Crystal record: Rb4ZrSe4 (P-43m)

Rb4ZrSe4 was derived from Cs4TiSe4 (P-43m; itself a randomly generated crystal) by replacing Cs by Rb, then replacing Ti by Zr.

Method
Structure relaxed by PBEsol in the program VASP. Also run on that structure: the hybrid HSE06 (VASP) and r2SCAN (VASP). Relaxed separately: the machine-learned potential MACE-MPA-0.

Computing times, on virtual CPUs of a shared server
Method | k-points | One run
PBEsol (VASP) | 4×4×4 | 74 s on 1 CPU
r2SCAN (VASP) | 4×4×4 | 2.4 min on 2 CPUs
HSE06 (VASP) | 2×2×2 | 6.5 min on 1 CPU
MACE-MPA-0 | n/a | under 1 s on 1 CPU
One run is the wall time to compute the 9-atom cell from scratch, at fixed geometry with those k-points, plus any analysis of its bands, orbitals and charges, which differs between methods.

Structure
data_Rb4ZrSe4
_symmetry_space_group_name_H-M 'P-43m'
_symmetry_Int_Tables_number 215
_cell_length_a 6.924
_cell_length_b 6.924
_cell_length_c 6.924
_cell_angle_alpha 90
_cell_angle_beta 90
_cell_angle_gamma 90
loop_
_atom_site_label
_atom_site_fract_x
_atom_site_fract_y
_atom_site_fract_z
Zr1 0.5 0.5 0.5
Se1 0.2892 0.2892 0.7108
Rb1 0.2111 0.2111 0.2111

Properties
Property | Method and value
Band gap (eV) | PBEsol gives 2.63, HSE06 gives 3.67, r2SCAN gives 3.12
Formation energy (eV/atom) | PBEsol gives −1.204, MACE-MPA-0 gives −1.244
Volume per atom (Å³) | PBEsol gives 36.88, MACE-MPA-0 gives 37.88
Bulk modulus (GPa) | PBEsol gives 16, MACE-MPA-0 gives 15
Harmonic-mean electron mass (m_e) | PBEsol gives 0.440
Shear modulus (GPa) | PBEsol gives 8, MACE-MPA-0 gives 9
Highest TO phonon at Γ (cm⁻¹) | PBEsol gives 272, MACE-MPA-0 gives 253

In PBEsol the gap is nearly direct; the valence edge is mainly Se p; the conduction edge is mainly Se s and Rb s.

Stability
At 0 K, PBEsol finds no imaginary vibration at the zone centre.